Relaxed crystal structures

ZnNi3S4 (Pm-3n), relaxed in r2SCAN+rVV10:
{"group": "Pm-3n", "cell": {"a": 6.22}, "sites": [["Zn", "2a", 0, 0, 0], ["Ni", "6c", 0.25, 0, 0.5], ["S", "8e", 0.25, 0.25, 0.25]]}

ZnNi3S4 (P3m1), relaxed in r2SCAN+rVV10:
{"group": "P3m1", "cell": {"a": 3.507, "c": 11.447}, "sites": [["S", "1b", "1/3", "2/3", 0], ["Ni", "1a", 0, 0, 0.0966], ["S", "1c", "2/3", "1/3", 0.2252], ["Ni", "1a", 0, 0, 0.334], ["S", "1b", "1/3", "2/3", 0.4569], ["Ni", "1a", 0, 0, 0.5661], ["S", "1c", "2/3", "1/3", 0.699], ["Zn", "1b", "1/3", "2/3", 0.8071]]}

ZnNi3S4 (C2), relaxed in r2SCAN+rVV10:
{"group": "C2", "cell": {"a": 11.115, "b": 5.112, "c": 5.385, "beta": 116.94}, "sites": [["Zn", "2a", 0, 0, 0], ["Ni", "2b", 0, 0.5235, 0.5], ["Ni", "4c", 0.228, 0.9756, 0.7257], ["S", "4c", 0.1286, 0.2594, 0.3859], ["S", "4c", 0.1353, 0.706, 0.9035]]}

ZnNi3S4 (R-3m), relaxed in r2SCAN+rVV10:
{"group": "R-3m", "cell": {"a": 3.472, "c": 33.201}, "sites": [["Zn", "3a", 0, 0, 0], ["Ni", "3b", 0, 0, 0.5], ["Ni", "6c", 0, 0, 0.4194], ["S", "6c", 0, 0, 0.2883], ["S", "6c", 0, 0, 0.1264]]}

ZnNi3S4 (Cmc21), relaxed in r2SCAN+rVV10:
{"group": "Cmc2_1", "cell": {"a": 3.508, "b": 25.524, "c": 5.421}, "sites": [["Ni", "4a", 0, 0.0011, -0.0051], ["Ni", "4a", 0, 0.6206, 0], ["Ni", "4a", 0, 0.611, 0.4994], ["S", "4a", 0, 0.5378, 0.2447], ["S", "4a", 0, 0.0779, 0.7541], ["S", "4a", 0, 0.1507, 0.2645], ["S", "4a", 0, 0.7033, 0.7865], ["Zn", "4a", 0, 0.2226, 0.5277]]}

ZnNi3S4 (Pmn21), relaxed in r2SCAN+rVV10:
{"group": "Pmn2_1", "cell": {"a": 3.531, "b": 51.042, "c": 5.394}, "sites": [["Ni", "2a", 0, 0.029, -0.0067], ["Ni", "2a", 0, 0.029, 0.4933], ["Ni", "2a", 0, 0.9131, -0.0067], ["Ni", "2a", 0, 0.9131, 0.4933], ["Ni", "2a", 0, 0.1449, -0.0067], ["Ni", "2a", 0, 0.1449, 0.4933], ["Ni", "2a", 0, 0.7972, -0.0064], ["Ni", "2a", 0, 0.7971, 0.4931], ["Ni", "2a", 0, 0.2611, -0.0049], ["Ni", "2a", 0, 0.2604, 0.4923], ["Ni", "2a", 0, 0.6845, 0], ["Ni", "2a", 0, 0.6783, 0.5021], ["S", "2a", 0, 0.9518, 0.7433], ["S", "2a", 0, 0.1061, 0.2433], ["S", "2a", 0, 0.8359, 0.7432], ["S", "2a", 0, 0.2219, 0.2433], ["S", "2a", 0, 0.7205, 0.7429], ["S", "2a", 0, 0.3353, 0.2694], ["S", "2a", 0, 0.9902, 0.2433], ["S", "2a", 0, 0.0677, 0.7433], ["S", "2a", 0, 0.8743, 0.2433], ["S", "2a", 0, 0.1836, 0.7436], ["S", "2a", 0, 0.7583, 0.2438], ["S", "2a", 0, 0.2998, 0.7567], ["S", "2a", 0, 0.6357, 0.299], ["S", "2a", 0, 0.407, 0.2912], ["S", "2a", 0, 0.5579, 0.2945], ["S", "2a", 0, 0.4819, 0.2929], ["Zn", "2a", 0, 0.3707, 0.5355], ["Zn", "2a", 0, 0.5967, 0.5241], ["Zn", "2a", 0, 0.4445, 0.5265], ["Zn", "2a", 0, 0.5199, 0.5248]]}

NiS (R3m), relaxed in r2SCAN+rVV10:
{"group": "R3m", "cell": {"a": 9.466, "c": 3.12}, "sites": [["Ni", "9b", 0.9124, 0.0876, 0.4755], ["S", "9b", 0.1122, 0.8878, -0.0027]]}

ZnNi3S4 (R3m), relaxed in r2SCAN+rVV10:
{"group": "R3m", "cell": {"a": 9.788, "c": 12.847}, "sites": [["Zn", "9b", 0.9034, 0.0966, 0.119], ["Ni", "9b", 0.9139, 0.0861, 0.3709], ["Ni", "9b", 0.9137, 0.0863, 0.6146], ["Ni", "9b", 0.9126, 0.0874, 0.8674], ["S", "9b", 0.1139, 0.8861, 0.992], ["S", "9b", 0.1143, 0.8857, 0.2564], ["S", "9b", 0.112, 0.888, 0.4974], ["S", "9b", 0.1061, 0.8939, 0.7455]]}

ZnS (R3m), no spin, relaxed in r2SCAN+rVV10:
{"group": "R3m", "cell": {"a": 10.364, "c": 3.385}, "sites": [["Zn", "9b", 0.8997, 0.1003, 0.4755], ["S", "9b", 0.1075, 0.8925, 0.0046]]}

ZnS (Fm-3m), no spin, relaxed in r2SCAN+rVV10:
{"group": "Fm-3m", "cell": {"a": 5.043}, "sites": [["Zn", "4a", 0, 0, 0], ["S", "4b", 0.5, 0.5, 0.5]]}

ZnNi3S4 (Pca21), relaxed in r2SCAN+rVV10:
{"group": "Pca2_1", "cell": {"a": 6.58, "b": 24.714, "c": 6.242}, "sites": [["Zn", "4a", 0.0841, 0.0417, -0.0055], ["Zn", "4a", 0.0907, 0.8893, 0], ["Ni", "4a", 0.0985, 0.1937, 0.9912], ["Ni", "4a", 0.1074, 0.3128, 0.7286], ["Ni", "4a", 0.1047, 0.7593, 0.765], ["Ni", "4a", 0.1076, 0.4126, 0.5229], ["Ni", "4a", 0.1206, 0.5388, 0.2635], ["Ni", "4a", 0.1174, 0.656, 0.5184], ["S", "4a", 0.0794, 0.8803, 0.3711], ["S", "4a", 0.0822, 0.0355, 0.3689], ["S", "4a", 0.1081, 0.1778, 0.3395], ["S", "4a", 0.1174, 0.3944, 0.8595], ["S", "4a", 0.128, 0.2822, 0.0599], ["S", "4a", 0.1318, 0.4985, 0.5781], ["S", "4a", 0.1552, 0.6086, 0.8264], ["S", "4a", 0.1559, 0.7238, 0.0747]]}
